Relaxed structures: P63mc GaN(11-20) on R-3m CdCN2(01-12)

2 cells of GaN(11-20) on 3 of CdCN2(01-12), with [0001] along [01-1-1]; the film is strained by +1.7% and −3.9% in the plane and +1.2% along its normal. The learned potential PET-MAD placed the film on the substrate, for up to three pairs of terminations. DFT then relaxed up to 6 Å on each side of the interface, with the rest of the substrate held and the rest of the film rigid, and the same atoms of each slab alone.

The strained slab of P63mc GaN(11-20) alone (48 Ga and 48 N atoms), relaxed in r2SCAN+rVV10:
96
Lattice="0 5.2726 0 -10.5986 0 0 0 0 30.72" pbc="T T F"
N -7.101 1.176 6.503
N -1.802 1.176 6.503
N -8.95 3.812 6.504
N -3.651 3.812 6.503
Ga -8.744 2 6.715
Ga -3.445 2 6.715
Ga -7.308 4.636 6.715
Ga -2.008 4.636 6.715
N -9.767 1.184 8.121
N -4.467 1.183 8.121
Ga -6.253 1.862 8.083
Ga -0.954 1.862 8.084
N -6.286 3.819 8.121
N -0.986 3.82 8.121
Ga -9.798 4.498 8.084
Ga -4.5 4.498 8.083
N -7.108 1.194 9.729
N -1.809 1.193 9.729
Ga -8.913 1.87 9.746
Ga -3.614 1.87 9.746
N -8.944 3.83 9.729
N -3.645 3.831 9.729
Ga -7.14 4.506 9.746
Ga -1.84 4.506 9.747
N -9.768 1.188 11.339
N -4.468 1.189 11.339
Ga -6.269 1.866 11.334
Ga -0.97 1.866 11.334
N -6.286 3.825 11.34
N -0.986 3.825 11.34
Ga -9.783 4.502 11.335
Ga -4.484 4.503 11.335
N -7.117 1.191 12.941
N -1.817 1.191 12.941
Ga -8.92 1.867 12.942
Ga -3.621 1.867 12.942
N -8.936 3.828 12.942
N -3.637 3.828 12.942
Ga -7.134 4.503 12.942
Ga -1.835 4.503 12.942
N -9.766 1.191 14.551
N -4.467 1.191 14.551
Ga -6.271 1.867 14.551
Ga -0.971 1.867 14.551
N -6.286 3.828 14.552
N -0.987 3.828 14.552
Ga -9.783 4.503 14.552
Ga -4.484 4.503 14.552
N -7.117 1.191 16.161
N -1.817 1.191 16.161
Ga -8.92 1.867 16.161
Ga -3.621 1.867 16.161
N -8.936 3.828 16.162
N -3.637 3.828 16.162
Ga -7.134 4.503 16.162
Ga -1.835 4.503 16.162
N -9.766 1.191 17.77
N -4.467 1.191 17.77
Ga -6.271 1.867 17.77
Ga -0.971 1.867 17.77
N -6.286 3.828 17.771
N -0.987 3.828 17.771
Ga -9.783 4.503 17.771
Ga -4.484 4.503 17.771
N -7.117 1.191 19.38
N -1.817 1.191 19.38
Ga -8.92 1.867 19.38
Ga -3.621 1.867 19.38
N -8.936 3.828 19.381
N -3.637 3.828 19.381
Ga -7.134 4.503 19.381
Ga -1.835 4.503 19.381
N -9.758 1.199 20.992
N -4.458 1.199 20.992
Ga -6.263 1.875 20.966
Ga -0.964 1.875 20.966
N -6.296 3.835 20.992
N -0.996 3.835 20.992
Ga -9.79 4.511 20.967
Ga -4.491 4.511 20.967
N -7.114 1.192 22.597
N -1.814 1.192 22.597
Ga -8.9 1.868 22.633
Ga -3.601 1.868 22.633
N -8.939 3.828 22.597
N -3.639 3.828 22.597
Ga -7.152 4.505 22.632
Ga -1.852 4.505 22.632
Ga -6.089 2.011 23.992
Ga -0.789 2.011 23.992
Ga -9.963 4.647 23.992
Ga -4.663 4.647 23.992
N -9.747 1.184 24.218
N -4.448 1.184 24.218
N -6.306 3.822 24.217
N -1.007 3.822 24.217
